Relaxed point defects in In2TiO5 (Pnma)

Each is one defect in a periodic cell, named by the atoms that it adds and removes. Nearby atoms may have rearranged, and its site needn't be the most stable one. Unless it was free, the lattice is the bulk crystal's, which may come from another functional.

One O vacancy (In32O79Ti16, charge +2), loosely relaxed in r2SCAN:
127
Lattice="7.2766 -7.0005 0 7.2766 7.0005 0 0 0 14.9553" pbc="T T T"
O 6.068 -2.487 0.062
O 6.137 0.876 0.062
O 6.069 4.238 0.063
O 11.443 -0.912 0.681
O 11.443 2.663 0.68
Ti 11.64 0.875 1.123
Ti 11.64 -2.667 1.201
Ti 4.365 -2.581 1.201
Ti 4.599 0.874 1.154
In 7.66 -6.124 1.258
In 7.95 -2.588 1.256
In 8.04 0.877 1.26
In 7.952 4.343 1.254
O 3.742 -0.716 1.488
O 3.742 2.465 1.49
O 9.936 -2.434 2.228
O 10.037 0.877 2.237
O 9.938 4.185 2.228
O 12.856 0.876 2.545
O 7.84 -4.401 2.594
O 7.714 -0.837 2.617
O 7.713 2.592 2.615
O 7.839 6.154 2.594
O 5.446 -2.671 2.666
O 5.443 4.423 2.668
O 5.439 0.874 2.757
In 9.77 -4.205 3.537
In 2.492 -1.045 3.537
In 9.656 -0.826 3.633
In 9.655 2.578 3.633
In 6.078 -4.377 3.886
In 6.059 -0.881 3.915
In 13.354 -0.87 3.885
In 6.06 2.631 3.913
O 1.908 0.876 4.52
O 9.065 -2.584 4.783
O 4.124 -0.909 4.845
O 11.413 -0.839 4.835
O 9.034 0.876 4.795
O 11.413 2.592 4.835
O 4.125 2.66 4.845
O 9.064 4.334 4.783
O 6.426 -6.125 5.174
O 6.377 -2.635 5.234
O 6.377 4.387 5.232
O 6.372 0.876 5.273
Ti 0.935 0.875 6.122
In 4.395 -2.645 6.221
In 11.673 -2.603 6.22
In 4.424 0.875 6.213
In 11.697 0.876 6.227
Ti 8.087 -2.641 6.329
Ti 8.084 4.392 6.327
Ti 8.078 0.876 6.362
O 7.856 -4.429 6.703
O 7.857 6.18 6.703
O 7.818 -0.883 6.815
O 7.819 2.634 6.816
O 2.562 0.875 7.319
O 9.813 -2.628 7.399
O 9.818 0.876 7.411
O 9.811 4.379 7.398
O 4.769 -4.376 7.535
O 4.784 -0.887 7.535
O 12.045 -0.872 7.534
O 4.784 2.639 7.534
O 6.794 -2.646 8.125
O 6.792 4.398 8.123
O 6.741 -6.125 8.175
O 6.76 0.876 8.152
Ti 6.475 -4.388 8.636
Ti 6.497 -0.887 8.618
Ti 6.496 2.638 8.617
Ti 6.471 6.139 8.637
In 2.916 -0.87 8.688
In 10.189 -0.874 8.714
In 2.917 2.622 8.688
In 10.187 2.629 8.714
O 8.214 -4.367 9.673
O 0.935 -0.88 9.673
O 8.216 -0.867 9.711
O 8.214 2.621 9.71
O 3.175 -2.613 10.089
O 10.452 -2.633 10.088
O 3.172 0.877 10.062
O 10.463 0.877 10.11
O 5.511 -4.359 10.178
O 5.526 -0.871 10.172
O 12.785 -0.89 10.179
O 5.525 2.625 10.172
In 8.511 -2.622 11.017
In 1.198 0.876 10.973
In 8.51 4.377 11.017
In 8.545 0.878 11.063
In 4.865 -2.597 11.347
In 4.873 0.877 11.342
In 4.862 4.349 11.349
In 12.154 0.877 11.352
O 9.113 -4.404 12.246
O 1.838 -0.843 12.246
O 6.803 -6.125 12.283
O 6.816 -2.634 12.306
O 9.132 -0.913 12.313
O 6.836 0.876 12.32
O 9.132 2.668 12.313
O 6.815 4.386 12.306
O 4.524 -4.332 12.727
O 11.801 -0.915 12.728
O 4.538 -0.843 12.751
O 4.536 2.595 12.751
In 6.61 -0.879 13.611
In 6.609 2.63 13.611
In 6.493 -4.349 13.656
In 6.493 6.102 13.657
Ti 10.145 -0.919 13.832
Ti 2.765 -0.815 13.767
Ti 2.762 2.57 13.768
Ti 10.145 2.673 13.831
O 10.38 0.877 14.269
O 10.428 -2.746 14.369
O 3.15 -2.499 14.369
O 3.248 0.878 14.402
O 8.295 -4.413 14.876
O 8.396 -0.869 14.889
O 1.02 -0.833 14.876
O 13.291 0.876 14.873
O 8.396 2.624 14.888

One O vacancy (In32O79Ti16, charge +1, atomic moments summing to 0.7 μB), loosely relaxed in r2SCAN:
127
Lattice="7.2766 -7.0005 0 7.2766 7.0005 0 0 0 14.9553" pbc="T T T"
O 6.07 -2.487 0.062
O 6.143 0.876 0.055
O 6.07 4.238 0.062
O 11.448 -0.907 0.669
O 11.448 2.658 0.669
Ti 4.598 0.874 1.135
Ti 11.658 0.875 1.123
Ti 11.641 -2.668 1.198
Ti 4.366 -2.581 1.197
In 7.714 -6.124 1.27
In 7.948 -2.587 1.258
In 8.043 0.877 1.26
In 7.949 4.341 1.258
O 3.759 -0.726 1.439
O 3.759 2.475 1.438
O 9.94 -2.434 2.226
O 10.039 0.877 2.233
O 9.94 4.185 2.225
O 7.818 -4.371 2.604
O 7.715 -0.832 2.622
O 12.84 0.877 2.563
O 7.714 2.586 2.619
O 7.819 6.127 2.604
O 5.428 -2.662 2.678
O 5.426 0.874 2.748
O 5.427 4.414 2.679
In 9.761 -4.224 3.519
In 2.483 -1.027 3.519
In 9.661 -0.828 3.625
In 9.659 2.58 3.625
In 6.074 -4.374 3.885
In 6.052 -0.879 3.907
In 13.35 -0.873 3.883
In 6.052 2.63 3.905
O 1.892 0.875 4.555
O 9.07 -2.585 4.786
O 4.116 -0.906 4.845
O 11.409 -0.842 4.841
O 9.037 0.876 4.796
O 11.409 2.593 4.84
O 4.117 2.655 4.844
O 9.069 4.336 4.785
O 6.416 -6.124 5.191
O 6.375 -2.628 5.242
O 6.374 4.382 5.24
O 6.369 0.877 5.273
Ti 0.92 0.876 6.138
In 4.388 -2.642 6.216
In 11.666 -2.608 6.215
In 4.41 0.875 6.207
In 11.695 0.876 6.228
Ti 8.085 -2.64 6.323
Ti 8.082 4.392 6.322
Ti 8.076 0.876 6.355
O 7.852 -4.424 6.719
O 7.853 6.175 6.718
O 7.819 -0.881 6.816
O 7.819 2.633 6.817
O 2.557 0.876 7.332
O 9.812 -2.628 7.402
O 9.819 0.876 7.412
O 9.809 4.379 7.401
O 4.769 -4.373 7.538
O 4.783 -0.885 7.536
O 12.044 -0.875 7.538
O 4.782 2.637 7.535
O 6.793 -2.642 8.129
O 6.792 4.395 8.128
O 6.734 -6.125 8.191
O 6.761 0.876 8.154
Ti 6.473 -4.384 8.639
Ti 6.494 -0.885 8.618
Ti 6.493 2.637 8.618
Ti 6.47 6.136 8.64
In 2.914 -0.87 8.691
In 10.187 -0.876 8.717
In 2.914 2.622 8.691
In 10.187 2.629 8.715
O 8.212 -4.367 9.676
O 0.934 -0.881 9.675
O 8.216 -0.865 9.71
O 8.215 2.62 9.71
O 3.177 -2.613 10.09
O 10.454 -2.633 10.089
O 3.173 0.877 10.064
O 10.467 0.878 10.108
O 5.509 -4.357 10.181
O 5.527 -0.87 10.172
O 12.784 -0.892 10.181
O 5.526 2.623 10.173
In 8.513 -2.621 11.021
In 1.199 0.876 10.979
In 8.512 4.376 11.022
In 8.547 0.877 11.067
In 4.872 0.876 11.349
In 4.865 -2.596 11.355
In 12.155 0.877 11.358
In 4.862 4.348 11.357
O 9.125 -4.402 12.238
O 1.85 -0.845 12.238
O 6.805 -6.125 12.286
O 6.819 -2.634 12.304
O 9.137 -0.91 12.308
O 6.838 0.876 12.319
O 9.137 2.666 12.307
O 6.817 4.386 12.305
O 4.528 -4.336 12.725
O 11.805 -0.911 12.726
O 4.543 -0.847 12.748
O 4.541 2.599 12.749
In 6.61 -0.881 13.614
In 6.609 2.632 13.614
In 6.495 -4.349 13.668
In 6.495 6.102 13.67
Ti 10.146 -0.915 13.833
Ti 2.763 -0.821 13.77
Ti 2.761 2.576 13.771
Ti 10.146 2.67 13.833
O 10.381 0.877 14.262
O 10.432 -2.737 14.355
O 3.155 -2.509 14.356
O 3.25 0.877 14.381
O 8.308 -4.394 14.863
O 1.033 -0.853 14.863
O 8.399 -0.868 14.886
O 13.315 0.877 14.891
O 8.399 2.621 14.885

One Ti vacancy (In32O80Ti15, charge -4), relaxed in r2SCAN:
127
Lattice="7.2766 -7.0005 0 7.2766 7.0005 0 0 0 14.9553" pbc="T T T"
O 13.423 0.876 0.023
O 6.169 -2.644 0.065
O 6.183 0.875 0.068
O 6.169 4.394 0.065
O 4.219 -0.881 0.646
O 11.467 -0.88 0.646
O 4.22 2.634 0.646
O 11.466 2.632 0.648
In 7.953 -6.125 1.25
Ti 4.42 -2.626 1.196
Ti 11.696 -2.621 1.196
Ti 4.4 0.877 1.19
In 8.03 0.876 1.244
Ti 11.654 0.876 1.167
In 8.008 -2.644 1.256
In 8.007 4.395 1.257
O 2.685 0.876 2.097
O 9.983 -2.636 2.231
O 9.98 0.875 2.242
O 9.983 4.386 2.231
O 7.707 -4.387 2.609
O 7.717 -0.887 2.627
O 12.703 0.876 2.614
O 7.716 2.637 2.627
O 7.708 6.139 2.609
O 5.427 -2.652 2.691
O 5.382 0.876 2.712
O 5.428 4.406 2.691
In 9.619 -4.411 3.646
In 2.343 -0.839 3.646
In 9.61 -0.909 3.664
In 9.609 2.658 3.663
In 6.024 -4.418 3.948
In 13.302 -0.83 3.948
In 6.071 -0.889 3.961
In 6.071 2.641 3.96
O 8.917 0.875 4.734
O 9 -2.689 4.814
O 4.14 -1.013 4.794
O 11.313 -0.882 4.847
O 2.202 0.875 4.792
O 11.313 2.632 4.847
O 4.14 2.765 4.794
O 9.005 4.438 4.815
O 13.496 0.876 5.156
O 6.346 -2.679 5.262
O 6.253 0.876 5.283
O 6.349 4.429 5.262
In 4.048 0.876 6.021
In 4.311 -2.631 6.189
In 11.59 -2.62 6.19
Ti 8.031 0.875 6.341
In 11.778 0.874 6.336
Ti 8.008 -2.792 6.41
Ti 8.012 4.538 6.41
O 7.795 -0.908 6.746
O 7.797 2.656 6.747
O 7.695 -4.476 6.942
O 7.697 6.222 6.941
O 9.764 -2.692 7.435
O 9.832 0.874 7.372
O 9.765 4.44 7.438
O 4.724 -4.242 7.526
O 12 -1.01 7.526
O 4.811 -0.893 7.492
O 4.808 2.64 7.492
O 2.709 0.873 7.607
O 6.8 -2.593 8.206
O 6.918 0.875 8.187
O 6.795 4.341 8.201
O 13.377 0.873 8.407
Ti 6.606 -4.41 8.532
Ti 6.428 -0.858 8.538
Ti 6.424 2.607 8.538
Ti 6.609 6.156 8.531
In 10.185 -0.905 8.691
In 2.953 -0.837 8.742
In 2.948 2.585 8.739
In 10.185 2.653 8.693
O 8.221 -4.436 9.712
O 8.239 -0.886 9.705
O 0.946 -0.816 9.712
O 8.237 2.637 9.705
O 10.463 -2.665 10.103
O 3.186 -2.587 10.105
O 5.53 -0.839 10.149
O 10.49 0.875 10.06
O 5.57 -4.282 10.194
O 12.848 -0.971 10.193
O 3.209 0.875 10.245
O 5.53 2.589 10.15
In 8.513 -2.622 11.019
In 8.539 0.876 11.009
In 8.512 4.373 11.019
In 1.279 0.876 11.093
In 12.281 0.874 11.18
In 4.928 -2.618 11.32
In 4.928 4.368 11.319
In 4.935 0.875 11.392
O 6.851 -6.126 12.326
O 9.155 -4.34 12.262
O 6.854 -2.613 12.346
O 1.878 -0.909 12.262
O 9.16 -0.867 12.253
O 6.859 0.875 12.343
O 9.159 2.619 12.253
O 6.854 4.364 12.346
O 4.569 -4.397 12.723
O 4.592 -0.906 12.727
O 11.847 -0.854 12.723
O 4.593 2.657 12.727
In 6.536 -4.377 13.693
In 6.558 -0.883 13.729
In 6.558 2.634 13.729
In 6.535 6.127 13.694
Ti 2.856 -0.886 13.787
Ti 10.166 -0.871 13.761
Ti 2.856 2.634 13.787
Ti 10.165 2.621 13.761
O 3.148 0.875 14.212
O 3.085 -2.631 14.285
O 10.362 -2.62 14.284
O 10.311 0.875 14.317
O 8.402 -4.391 14.874
O 1.125 -0.859 14.874
O 8.399 -0.894 14.905
O 8.399 2.645 14.905

One Ti vacancy (In32O80Ti15, charge -3, atomic moments summing to 0.8 μB), loosely relaxed in r2SCAN:
127
Lattice="7.2766 -7.0005 0 7.2766 7.0005 0 0 0 14.9553" pbc="T T T"
O 13.433 0.876 0.032
O 6.161 -2.628 0.06
O 6.167 0.875 0.075
O 6.16 4.378 0.06
O 11.466 -0.88 0.636
O 11.465 2.632 0.637
O 4.186 -0.874 0.686
O 4.185 2.627 0.685
Ti 4.424 -2.632 1.187
In 8.004 -2.633 1.246
Ti 11.701 -2.615 1.188
Ti 4.432 0.877 1.2
In 8.034 0.875 1.235
Ti 11.658 0.876 1.159
In 8.001 4.383 1.248
In 7.974 -6.126 1.266
O 9.982 -2.612 2.225
O 9.979 0.875 2.231
O 9.981 4.361 2.225
O 2.699 0.875 2.263
O 7.718 -4.388 2.627
O 7.723 -0.884 2.62
O 12.696 0.875 2.613
O 7.722 2.634 2.62
O 7.719 6.139 2.628
O 5.428 -2.649 2.687
O 5.41 0.876 2.713
O 5.429 4.402 2.687
In 9.627 -4.334 3.627
In 2.353 -0.918 3.626
In 9.618 -0.891 3.658
In 9.617 2.638 3.658
In 6.015 -4.413 3.941
In 6.081 -0.894 3.945
In 13.294 -0.837 3.944
In 6.081 2.644 3.947
O 8.998 -2.677 4.812
O 4.131 -0.959 4.788
O 11.318 -0.9 4.849
O 8.942 0.873 4.751
O 11.317 2.648 4.848
O 4.129 2.708 4.789
O 9.003 4.425 4.813
O 2.177 0.873 4.854
O 13.502 0.876 5.148
O 6.338 -2.662 5.256
O 6.287 0.875 5.275
O 6.341 4.411 5.256
In 4.224 0.873 6.101
In 4.309 -2.622 6.19
In 11.587 -2.631 6.191
Ti 7.996 -2.782 6.407
Ti 8.073 0.875 6.365
In 11.797 0.874 6.354
Ti 8.001 4.531 6.408
O 7.803 -0.901 6.772
O 7.807 2.652 6.772
O 7.716 -4.463 6.94
O 7.719 6.213 6.938
O 9.758 -2.687 7.43
O 9.844 0.874 7.386
O 9.76 4.437 7.433
O 4.715 -4.236 7.525
O 11.992 -1.017 7.525
O 4.8 -0.88 7.501
O 2.674 0.874 7.482
O 4.8 2.629 7.502
O 6.759 -2.601 8.173
O 6.878 0.876 8.177
O 6.762 4.35 8.172
O 13.392 0.874 8.315
Ti 6.593 -4.41 8.536
Ti 6.598 6.16 8.536
Ti 6.444 -0.864 8.561
Ti 6.444 2.616 8.561
In 10.191 -0.91 8.702
In 2.91 -0.83 8.693
In 2.905 2.58 8.69
In 10.191 2.659 8.705
O 8.212 -4.437 9.706
O 8.233 -0.892 9.701
O 0.938 -0.812 9.706
O 8.233 2.643 9.702
O 10.459 -2.677 10.101
O 3.182 -2.573 10.103
O 10.481 0.874 10.07
O 5.557 -4.3 10.18
O 12.837 -0.951 10.18
O 5.543 -0.845 10.164
O 3.204 0.876 10.172
O 5.544 2.598 10.164
In 8.521 -2.627 11.031
In 8.536 0.876 11.015
In 8.521 4.379 11.032
In 1.275 0.877 11.085
In 12.264 0.875 11.206
In 4.926 -2.62 11.315
In 4.925 4.371 11.314
In 4.922 0.876 11.369
O 6.844 -6.125 12.326
O 9.155 -4.359 12.269
O 6.851 -2.618 12.342
O 1.878 -0.889 12.269
O 9.158 -0.87 12.25
O 6.853 0.875 12.337
O 9.157 2.621 12.251
O 6.85 4.369 12.342
O 4.572 -4.385 12.72
O 4.582 -0.885 12.735
O 11.849 -0.865 12.72
O 4.583 2.636 12.735
In 6.536 -4.379 13.697
In 6.563 -0.878 13.71
In 6.564 2.628 13.71
In 6.535 6.13 13.698
Ti 2.86 -0.879 13.794
Ti 10.166 -0.874 13.76
Ti 2.861 2.627 13.794
Ti 10.165 2.624 13.76
O 3.083 -2.625 14.284
O 10.36 -2.626 14.283
O 3.114 0.874 14.283
O 10.329 0.875 14.299
O 8.397 -4.387 14.894
O 1.119 -0.864 14.895
O 8.399 -0.886 14.892
O 8.398 2.636 14.893

One In vacancy (In31O80Ti16, charge -3), loosely relaxed in r2SCAN:
127
Lattice="7.2766 -7.0005 0 7.2766 7.0005 0 0 0 14.9553" pbc="T T T"
O 6.162 0.876 0.015
O 6.114 -2.623 0.078
O 6.113 4.375 0.078
O 4.105 -0.865 0.674
O 11.33 -0.875 0.74
O 4.107 2.618 0.677
O 11.33 2.629 0.741
Ti 4.405 -2.617 1.14
Ti 11.681 -2.629 1.14
Ti 11.772 0.877 1.099
Ti 4.375 0.876 1.185
In 7.958 -2.668 1.291
In 7.889 0.877 1.323
In 7.958 4.422 1.29
O 9.983 -2.635 2.218
O 9.904 0.876 2.201
O 9.983 4.387 2.218
O 2.993 0.876 2.423
O 5.646 0.875 2.591
O 7.719 -4.182 2.745
O 5.356 -2.599 2.702
O 7.737 -0.918 2.655
O 12.571 0.876 2.737
O 7.735 2.671 2.654
O 5.356 4.35 2.702
O 7.719 5.934 2.746
In 9.622 -4.4 3.532
In 9.702 -0.869 3.523
In 2.345 -0.849 3.532
In 9.701 2.619 3.522
In 6.029 -4.388 3.852
In 6.01 -0.872 3.869
In 13.305 -0.862 3.851
In 6.01 2.622 3.869
O 9.102 -2.59 4.82
O 4.072 -0.862 4.84
O 11.377 -0.879 4.844
O 1.744 0.876 4.802
O 9.063 0.876 4.79
O 4.073 2.613 4.839
O 11.376 2.629 4.843
O 9.103 4.341 4.821
O 6.348 -2.598 5.266
O 6.345 0.875 5.26
O 13.613 0.875 5.266
O 6.347 4.35 5.267
In 4.339 -2.619 6.196
In 11.616 -2.632 6.197
In 4.34 0.877 6.208
In 11.639 0.876 6.21
Ti 8.044 -6.123 6.314
Ti 8.061 -2.614 6.295
Ti 8.067 0.878 6.302
Ti 8.061 4.37 6.295
O 7.812 -4.364 6.805
O 7.839 -0.867 6.823
O 7.838 2.622 6.823
O 7.812 6.119 6.806
O 9.804 -2.63 7.432
O 2.514 0.876 7.417
O 9.812 0.877 7.42
O 9.803 4.383 7.432
O 4.756 -4.367 7.531
O 4.76 -0.871 7.527
O 12.033 -0.882 7.531
O 4.76 2.623 7.528
O 6.728 -6.125 8.149
O 6.739 -2.621 8.162
O 6.739 0.875 8.158
O 6.739 4.371 8.162
Ti 6.482 -4.371 8.641
Ti 6.483 6.12 8.642
In 2.922 -0.875 8.731
Ti 6.482 -0.875 8.651
In 10.191 -0.878 8.729
In 2.921 2.629 8.73
Ti 6.483 2.623 8.651
In 10.191 2.632 8.729
O 8.206 -4.378 9.689
O 0.931 -0.868 9.689
O 8.209 -0.876 9.708
O 8.21 2.63 9.707
O 3.199 -2.632 10.102
O 10.475 -2.615 10.102
O 3.216 0.877 10.072
O 10.476 0.877 10.102
O 5.508 -4.369 10.172
O 5.501 -0.878 10.17
O 12.784 -0.878 10.172
O 5.502 2.632 10.17
In 8.537 -2.638 11.08
In 1.287 0.878 11.069
In 8.548 0.878 11.076
In 8.538 4.394 11.08
In 4.867 -2.622 11.431
In 4.868 0.878 11.424
In 12.174 0.877 11.404
In 4.867 4.375 11.43
O 9.244 -4.384 12.188
O 1.968 -0.861 12.188
O 6.865 -6.125 12.314
O 6.836 -2.646 12.331
O 9.146 -0.887 12.264
O 6.851 0.877 12.305
O 9.146 2.642 12.264
O 6.836 4.399 12.33
O 4.576 -4.396 12.719
O 4.609 -0.868 12.721
O 11.853 -0.851 12.719
O 4.608 2.622 12.722
In 6.548 -0.879 13.702
In 6.548 2.633 13.702
In 6.547 -4.404 13.751
Ti 10.091 -0.879 13.839
Ti 10.092 2.637 13.839
In 6.547 6.155 13.752
Ti 2.765 -0.88 13.855
Ti 2.765 2.636 13.855
O 3.275 -2.635 14.19
O 10.55 -2.608 14.191
O 3.131 0.878 14.229
O 10.4 0.879 14.221
O 8.41 -4.131 14.734
O 8.411 5.886 14.733
O 8.39 -0.898 14.901
O 13.249 0.876 14.899
O 8.39 2.652 14.901

One In vacancy (In31O80Ti16, charge -2, atomic moments summing to 0.8 μB), loosely relaxed in r2SCAN:
127
Lattice="7.2766 -7.0005 0 7.2766 7.0005 0 0 0 14.9553" pbc="T T T"
O 6.107 -2.614 0.077
O 6.168 0.876 0.097
O 6.106 4.366 0.078
O 4.057 -0.886 0.685
O 11.351 -0.87 0.718
O 4.056 2.641 0.685
O 11.353 2.623 0.719
Ti 4.41 0.878 0.981
Ti 4.403 -2.636 1.149
Ti 11.681 -2.61 1.15
Ti 11.804 0.877 1.102
In 8.064 0.877 1.215
In 7.95 -2.646 1.296
In 7.951 4.401 1.294
O 9.973 -2.597 2.227
O 9.961 0.877 2.221
O 9.973 4.349 2.227
O 3.117 0.876 2.486
O 7.688 -0.832 2.626
O 7.689 2.586 2.626
O 7.743 -4.174 2.746
O 5.363 -2.604 2.701
O 5.33 0.876 2.679
O 12.62 0.875 2.725
O 5.363 4.357 2.703
O 7.742 5.927 2.747
In 9.681 -0.852 3.544
In 9.682 2.603 3.545
In 9.631 -4.352 3.574
In 2.353 -0.898 3.575
In 6.039 -4.393 3.858
In 5.998 -0.894 3.896
In 13.317 -0.856 3.86
In 6.001 2.645 3.897
O 9.084 -2.555 4.821
O 11.378 -0.869 4.844
O 1.744 0.876 4.778
O 9.053 0.876 4.793
O 11.38 2.621 4.844
O 9.081 4.306 4.821
O 4.064 -0.885 4.866
O 4.065 2.636 4.867
O 6.34 0.875 5.235
O 6.347 -2.612 5.268
O 13.621 0.878 5.268
O 6.346 4.364 5.268
In 4.347 -2.634 6.211
In 11.622 -2.614 6.211
In 4.353 0.875 6.217
In 11.64 0.876 6.211
Ti 8.055 -6.122 6.304
Ti 8.06 -2.61 6.311
Ti 8.07 0.878 6.315
Ti 8.06 4.368 6.312
O 7.82 -4.366 6.801
O 7.806 -0.863 6.821
O 7.805 2.618 6.82
O 7.818 6.122 6.801
O 9.797 -2.619 7.433
O 2.52 0.877 7.407
O 9.8 0.877 7.417
O 9.797 4.373 7.431
O 4.757 -4.375 7.537
O 4.76 -0.878 7.538
O 12.033 -0.873 7.537
O 4.76 2.629 7.537
O 6.737 -6.125 8.154
O 6.744 -2.624 8.16
O 6.731 0.875 8.163
O 6.745 4.375 8.162
Ti 6.485 -4.374 8.639
Ti 6.48 -0.875 8.65
Ti 6.479 2.625 8.649
Ti 6.485 6.123 8.639
In 2.919 -0.875 8.724
In 10.196 -0.874 8.737
In 2.918 2.629 8.724
In 10.196 2.628 8.736
O 8.209 -4.378 9.688
O 0.933 -0.868 9.687
O 8.21 -0.874 9.704
O 8.21 2.627 9.703
O 3.199 -2.628 10.103
O 10.476 -2.619 10.104
O 3.217 0.877 10.07
O 10.478 0.878 10.103
O 5.509 -4.361 10.171
O 5.516 -0.871 10.184
O 12.785 -0.885 10.171
O 5.516 2.625 10.184
In 8.533 -2.642 11.068
In 1.286 0.878 11.059
In 8.537 0.877 11.068
In 8.533 4.396 11.067
In 4.872 -2.614 11.419
In 4.871 0.878 11.423
In 12.193 0.877 11.376
In 4.874 4.367 11.42
O 9.243 -4.389 12.192
O 1.967 -0.858 12.192
O 9.144 -0.885 12.246
O 9.144 2.639 12.246
O 6.869 -6.125 12.306
O 6.836 -2.66 12.326
O 6.837 4.412 12.326
O 6.856 0.876 12.35
O 4.615 -0.863 12.739
O 11.85 -0.84 12.713
O 4.617 2.615 12.74
O 11.849 2.593 12.713
In 6.552 -4.406 13.742
In 6.566 -0.906 13.684
In 6.566 2.659 13.685
In 6.552 6.157 13.742
Ti 10.123 -0.878 13.791
Ti 10.123 2.629 13.79
Ti 10.026 -4.351 13.854
Ti 2.748 -0.898 13.854
O 3.258 -2.644 14.178
O 10.538 -2.605 14.174
O 3.143 0.876 14.266
O 10.352 0.876 14.259
O 8.407 -4.127 14.742
O 8.405 5.882 14.742
O 8.389 -0.902 14.879
O 13.263 0.876 14.885
O 8.388 2.656 14.88

One interstitial O atom (In32O81Ti16, charge -2), loosely relaxed in r2SCAN:
129
Lattice="7.2766 -7.0005 0 7.2766 7.0005 0 0 0 14.9553" pbc="T T T"
O 13.434 0.902 0.01
O 6.163 4.345 0.016
O 6.151 -2.644 0.079
O 11.693 -0.882 0.143
O 6.15 0.896 0.079
O 4.153 -0.875 0.685
O 11.431 2.566 0.704
O 4.15 2.683 0.697
Ti 4.393 -2.674 1.143
Ti 4.391 0.923 1.143
In 8.03 -2.625 1.229
Ti 11.716 -2.464 1.217
Ti 11.714 0.706 1.211
In 8.029 0.879 1.231
In 7.847 -6.086 1.366
In 7.856 4.338 1.361
O 9.97 -2.721 2.183
O 2.662 0.871 2.21
O 9.971 0.972 2.184
O 9.939 4.381 2.211
O 11.596 -0.874 2.425
O 7.774 -0.874 2.633
O 12.972 1.108 2.552
O 5.685 4.14 2.561
O 7.783 -4.272 2.681
O 5.354 -2.599 2.706
O 5.353 0.852 2.705
O 7.781 2.528 2.681
O 7.709 6.123 2.679
In 2.396 -0.875 3.549
In 9.766 -0.875 3.549
In 9.71 -4.375 3.562
In 9.71 2.627 3.562
In 13.194 -0.876 3.817
In 6.053 -4.317 3.891
In 6.036 -0.874 3.855
In 6.053 2.566 3.895
O 9.074 -2.61 4.782
O 4.085 -0.875 4.849
O 1.791 0.88 4.787
O 9.073 0.861 4.78
O 9.069 4.371 4.788
O 4.107 2.627 4.867
O 11.386 2.622 4.864
O 11.354 -0.874 5.036
O 13.627 0.87 5.239
O 6.351 4.381 5.241
O 6.357 -2.596 5.26
O 6.357 0.846 5.262
In 4.357 -2.618 6.216
In 4.356 0.869 6.217
Ti 8.047 -6.124 6.287
Ti 8.096 -2.617 6.298
In 11.673 -2.625 6.266
Ti 8.099 0.867 6.298
In 11.674 0.876 6.267
Ti 8.047 4.377 6.288
O 7.812 -4.371 6.786
O 7.847 -0.875 6.822
O 7.813 2.621 6.785
O 7.835 6.127 6.819
O 9.802 -2.64 7.423
O 2.52 0.879 7.418
O 9.802 0.891 7.422
O 9.798 4.374 7.418
O 4.762 -4.362 7.548
O 4.756 -0.874 7.543
O 4.762 2.614 7.549
O 12.039 -0.875 7.616
O 6.734 -6.119 8.138
O 6.736 4.367 8.139
O 6.75 -2.624 8.16
O 6.751 0.872 8.16
Ti 6.495 -4.368 8.646
Ti 6.495 2.615 8.646
Ti 6.51 6.124 8.64
In 2.905 -0.873 8.723
Ti 6.481 -0.876 8.651
In 10.163 -0.874 8.726
In 2.905 2.614 8.731
In 10.182 2.64 8.729
O 8.201 -4.387 9.714
O 0.948 -0.874 9.714
O 8.196 -0.874 9.699
O 8.202 2.638 9.714
O 3.187 -2.622 10.111
O 10.455 -2.635 10.088
O 3.187 0.875 10.112
O 10.457 0.889 10.087
O 5.506 -4.352 10.174
O 5.506 -0.873 10.182
O 12.831 -0.874 10.171
O 5.506 2.605 10.174
In 8.521 -2.634 11.082
In 1.261 0.863 11.104
In 8.521 0.887 11.081
In 8.538 4.388 11.105
In 12.166 0.885 11.342
In 4.889 4.367 11.342
In 4.862 -2.616 11.418
In 4.862 0.869 11.419
O 9.124 -0.872 12.212
O 6.811 -6.141 12.312
O 9.144 -4.381 12.28
O 6.815 -2.636 12.342
O 1.897 -0.875 12.292
O 6.814 0.89 12.342
O 9.149 2.629 12.281
O 6.812 4.391 12.313
O 11.775 -0.874 12.581
O 4.564 -0.875 12.744
O 11.825 2.598 12.732
O 4.547 2.657 12.732
In 6.541 -4.389 13.712
In 6.501 -0.873 13.744
In 6.538 2.64 13.714
In 6.44 6.124 13.742
Ti 10.13 -0.874 13.75
Ti 2.764 -0.875 13.914
Ti 2.831 2.636 13.856
Ti 10.111 2.614 13.858
O 3.159 -2.632 14.28
O 10.229 -2.607 14.312
O 3.162 0.881 14.277
O 10.247 0.859 14.324
O 8.379 -4.423 14.911
O 1.093 -0.873 14.932
O 8.358 -0.87 14.88
O 8.382 2.669 14.908
